Relaxed surfaces of ZrIr2Si2 (I4/mmm)

Miller indices refer to the conventional cell with roughly a = 4.0 Å, c = 9.7 Å. A slab's termination, or an adsorbate's site, needn't be the most stable one. Unless it was free, the lattice is the bulk crystal's, which may come from another functional.

A (001) slab (8 Ir, 8 Si and 4 Zr atoms), relaxed in r2SCAN:
20
Lattice="3.9647 0 0 0 7.9294 0 0 0 24.8446" pbc="T T F"
Zr 0 0 7.981
Si 1.982 2.028 8.554
Si 1.982 5.902 8.554
Ir 0 1.96 9.947
Ir 0 5.97 9.947
Ir 1.982 0 9.997
Ir 1.982 3.965 9.966
Si 0 3.965 11.244
Si 0 0 11.282
Zr 1.982 1.885 12.422
Zr 1.982 6.045 12.422
Si 0 0 13.563
Si 0 3.965 13.6
Ir 1.982 0 14.847
Ir 0 1.96 14.897
Ir 1.982 3.965 14.878
Ir 0 5.97 14.897
Si 1.982 2.028 16.291
Si 1.982 5.902 16.291
Zr 0 0 16.863

A (001) slab with H added as an adsorbate (1 H, 16 Ir, 16 Si and 8 Zr atoms), relaxed in r2SCAN with the first 26 atoms held:
41
Lattice="7.9294 0 0 0 7.9294 0 0 0 24.8446" pbc="T T F"
Zr 0 0 6.731
Zr 3.965 0 6.731
Si 1.982 2.028 7.304
Si 5.947 2.028 7.304
Si 1.982 5.902 7.304
Si 5.947 5.902 7.304
Ir 1.982 0 8.747
Ir 5.947 0 8.747
Ir 0 1.96 8.697
Ir 3.965 1.96 8.697
Ir 1.982 3.965 8.716
Ir 5.947 3.965 8.716
Ir 0 5.97 8.697
Ir 3.965 5.97 8.697
Si 0 0 10.032
Si 3.965 0 10.032
Si 0 3.965 9.994
Si 3.965 3.965 9.994
Zr 1.982 1.885 11.172
Zr 5.947 1.885 11.172
Zr 1.982 6.045 11.172
Zr 5.947 6.045 11.172
Si 0 0 12.313
Si 3.965 0 12.313
Si 0 3.965 12.35
Si 3.965 3.965 12.35
Ir 1.982 0 13.638
Ir 5.947 0 13.578
Ir 0.009 1.956 13.648
Ir 3.955 1.956 13.648
Ir 1.982 3.965 13.642
Ir 5.947 3.965 13.577
Ir 0.009 5.974 13.648
Ir 3.955 5.974 13.648
Si 5.947 2.083 14.957
Si 5.947 5.846 14.957
Si 1.982 1.994 15.055
Si 1.982 5.936 15.055
Zr 4.219 0 15.704
Zr 7.675 0 15.704
H 5.947 0 16.915

A (001) slab (16 Ir, 16 Si and 8 Zr atoms), relaxed in HSE06+D4 with the first 26 atoms held:
40
Lattice="7.9294 0 0 0 7.9294 0 0 0 24.8446" pbc="T T F"
Zr 0 0 6.731
Zr 3.965 0 6.731
Si 1.982 2.028 7.304
Si 5.947 2.028 7.304
Si 1.982 5.902 7.304
Si 5.947 5.902 7.304
Ir 1.982 0 8.747
Ir 5.947 0 8.747
Ir 0 1.96 8.697
Ir 3.965 1.96 8.697
Ir 1.982 3.965 8.716
Ir 5.947 3.965 8.716
Ir 0 5.97 8.697
Ir 3.965 5.97 8.697
Si 0 0 10.032
Si 3.965 0 10.032
Si 0 3.965 9.994
Si 3.965 3.965 9.994
Zr 1.982 1.885 11.172
Zr 5.947 1.885 11.172
Zr 1.982 6.045 11.172
Zr 5.947 6.045 11.172
Si 0 0 12.313
Si 3.965 0 12.313
Si 0 3.965 12.35
Si 3.965 3.965 12.35
Ir 1.982 0 13.56
Ir 5.947 0 13.56
Ir 0 1.96 13.607
Ir 3.965 1.96 13.607
Ir 1.982 3.965 13.592
Ir 5.947 3.965 13.592
Ir 0 5.97 13.607
Ir 3.965 5.97 13.607
Si 1.982 2.031 14.993
Si 5.947 2.031 14.993
Si 1.982 5.898 14.993
Si 5.947 5.898 14.993
Zr 0 0 15.558
Zr 3.965 0 15.558

A (001) slab with H added as an adsorbate (1 H, 16 Ir, 16 Si and 8 Zr atoms), relaxed in HSE06+D4 with the first 26 atoms held:
41
Lattice="7.9294 0 0 0 7.9294 0 0 0 24.8446" pbc="T T F"
Zr 0 0 6.731
Zr 3.965 0 6.731
Si 1.982 2.028 7.304
Si 5.947 2.028 7.304
Si 1.982 5.902 7.304
Si 5.947 5.902 7.304
Ir 1.982 0 8.747
Ir 5.947 0 8.747
Ir 0 1.96 8.697
Ir 3.965 1.96 8.697
Ir 1.982 3.965 8.716
Ir 5.947 3.965 8.716
Ir 0 5.97 8.697
Ir 3.965 5.97 8.697
Si 0 0 10.032
Si 3.965 0 10.032
Si 0 3.965 9.994
Si 3.965 3.965 9.994
Zr 1.982 1.885 11.172
Zr 5.947 1.885 11.172
Zr 1.982 6.045 11.172
Zr 5.947 6.045 11.172
Si 0 0 12.313
Si 3.965 0 12.313
Si 0 3.965 12.35
Si 3.965 3.965 12.35
Ir 5.947 0.002 13.54
Ir 1.982 0.004 13.6
Ir 3.976 1.959 13.627
Ir 7.918 1.959 13.627
Ir 1.982 3.99 13.593
Ir 5.947 3.961 13.593
Ir 0 5.975 13.614
Ir 3.964 5.975 13.614
Si 1.982 2.045 14.891
Si 5.947 2.034 15.03
Si 1.982 5.916 15.038
Si 5.947 5.865 15.005
Zr 4.066 7.882 15.568
Zr 7.828 7.882 15.568
H 1.982 1.633 16.417

A (001) slab with H added as an adsorbate (1 H, 16 Ir, 16 Si and 8 Zr atoms), relaxed in HSE06+D4 with the first 26 atoms held:
41
Lattice="7.9294 0 0 0 7.9294 0 0 0 24.8446" pbc="T T F"
Zr 0 0 6.731
Zr 3.965 0 6.731
Si 1.982 2.028 7.304
Si 5.947 2.028 7.304
Si 1.982 5.902 7.304
Si 5.947 5.902 7.304
Ir 1.982 0 8.747
Ir 5.947 0 8.747
Ir 0 1.96 8.697
Ir 3.965 1.96 8.697
Ir 1.982 3.965 8.716
Ir 5.947 3.965 8.716
Ir 0 5.97 8.697
Ir 3.965 5.97 8.697
Si 0 0 10.032
Si 3.965 0 10.032
Si 0 3.965 9.994
Si 3.965 3.965 9.994
Zr 1.982 1.885 11.172
Zr 5.947 1.885 11.172
Zr 1.982 6.045 11.172
Zr 5.947 6.045 11.172
Si 0 0 12.313
Si 3.965 0 12.313
Si 0 3.965 12.35
Si 3.965 3.965 12.35
Ir 5.947 0 13.545
Ir 5.947 3.965 13.547
Ir 1.982 0 13.591
Ir 0.007 1.955 13.611
Ir 3.958 1.955 13.611
Ir 1.982 3.965 13.615
Ir 0.007 5.974 13.611
Ir 3.958 5.974 13.611
Si 5.947 2.085 14.909
Si 5.947 5.845 14.909
Si 1.982 1.996 15.003
Si 1.982 5.933 15.003
Zr 4.199 0 15.639
Zr 7.696 0 15.639
H 5.947 0 16.813
